Relaxed structures: PbTiO3/CaSnO3 on NaNbO3(001)

Each layer is strained to the substrate's lattice, and an alloy is one ordered cell. In a superlattice, the layers' middles were held while the interfaces relaxed.

Bulk CaSnO3, strained in its (001) plane, started from a⁻a⁻c⁻ tilts (CaSnO3), relaxed in r2SCAN:
{"group": "C2/c", "cell": {"a": 9.75, "b": 5.492, "c": 5.492, "beta": 123.79}, "sites": [["Ca", "4e", 0, 0.2567, 0.75], ["O", "4e", 0, 0.3258, 0.25], ["O", "8f", 0.2137, 0.0619, 0.1519], ["Sn", "4d", 0.25, 0.25, 0.5]]}

A superlattice of the two layers (11 Ca, 72 O, 13 Pb, 11 Sn and 13 Ti atoms), relaxed in r2SCAN:
120
Lattice="5.492 0 0 0 5.492 0 0 -0.0008 47.9388" pbc="T T T"
Ti 2.699 2.706 0.129
Sn 0.015 5.457 0.062
O 3.873 1.2 0.368
O 4.306 3.869 0.376
Ca 5.445 2.504 1.963
O 2.283 2.875 2.002
Ca 2.796 5.235 1.96
O 0.505 0.161 2.051
O 3.802 1.064 3.586
O 4.423 3.815 3.577
Sn 2.758 2.74 4.028
Sn 5.477 5.49 4.03
O 1.078 1.656 4.445
O 1.664 4.394 4.436
Ca 2.674 0.265 6.007
O 3.302 2.552 6.018
Ca 0.071 3.013 6.013
O 4.936 5.298 6.018
O 1.075 1.662 7.581
O 1.671 4.408 7.581
Sn 0 0 8.012
Sn 2.746 2.746 8.012
O 3.821 1.084 8.443
O 4.417 3.83 8.443
O 0.547 0.188 10.015
Ca 5.428 2.477 10.015
O 2.199 2.934 10.015
Ca 2.81 5.223 10.015
O 3.821 1.084 11.588
O 4.417 3.83 11.588
Sn 0 0 12.018
Sn 2.746 2.746 12.018
O 1.075 1.662 12.449
O 1.671 4.408 12.449
Ca 2.682 0.269 14.021
O 3.293 2.558 14.021
Ca 0.064 3.015 14.021
O 4.945 5.304 14.021
O 1.076 1.659 15.574
O 1.666 4.41 15.6
Sn 5.484 0.008 16.019
Sn 2.743 2.744 16.017
O 3.811 1.082 16.452
O 4.412 3.834 16.46
O 0.522 0.212 18.016
O 2.201 2.906 18.009
Ca 2.792 5.216 18.031
Ca 5.416 2.504 18.05
O 3.809 1.093 19.633
O 4.383 3.852 19.642
Sn 0.002 0.01 20.012
Sn 2.708 2.733 20.015
O 1.691 4.451 20.27
O 0.982 1.746 20.437
Pb 2.726 0.106 22.115
O 3.123 2.738 22.073
O 5.222 5.333 22.087
Ca 0.009 2.931 22.215
O 1.239 1.473 23.825
O 1.449 4.151 23.884
Ti 5.481 0.105 24.017
Ti 2.791 2.844 24.01
O 4.017 1.243 24.161
O 4.241 3.973 24.179
O 2.619 2.661 26.023
Pb 0.034 2.904 26.042
O 0.143 5.436 26.02
Pb 2.767 0.159 26.064
Ti 0.026 0.083 28.011
O 4.172 1.372 27.964
Ti 2.744 2.828 28.008
O 4.076 4.123 27.957
O 1.472 1.241 28.076
O 1.29 3.989 28.067
Pb 2.767 0.101 30.019
O 2.787 2.698 30.01
Pb 5.486 2.849 30.017
O 5.457 5.44 30.01
Ti 0 0 31.997
O 3.996 1.25 31.997
O 1.25 1.495 31.997
Ti 2.746 2.746 31.997
O 4.242 3.996 31.997
O 1.496 4.241 31.997
O 0 0 33.99
Pb 2.746 0 33.99
Pb 0 2.746 33.99
O 2.746 2.746 33.99
Ti 0 0 35.982
O 1.496 1.25 35.983
O 4.242 1.495 35.982
Ti 2.746 2.746 35.982
O 1.25 3.996 35.983
O 3.996 4.241 35.982
O 0 -0.001 37.975
Pb 2.746 -0.001 37.975
Pb 0 2.745 37.975
O 2.746 2.745 37.975
O 1.246 1.536 39.938
O 1.492 4.285 39.932
Ti 0.013 5.429 39.949
O 4.03 1.326 39.995
Ti 2.742 2.68 39.988
O 4.208 4.078 39.992
Pb 0.03 2.597 41.948
O 2.657 2.836 41.946
Pb 2.746 5.33 41.947
O 0.08 0.073 41.962
O 4.16 1.469 43.857
O 4.076 4.214 43.868
Ti 5.483 5.424 43.918
O 1.361 1.443 44.024
Ti 2.768 2.674 44.007
O 1.375 4.186 44.034
O 5.306 0.09 45.94
Pb 0 2.647 45.889
Pb 2.738 5.379 45.892
O 2.92 2.796 45.953
O 1.142 1.676 47.814
O 1.697 4.362 47.81
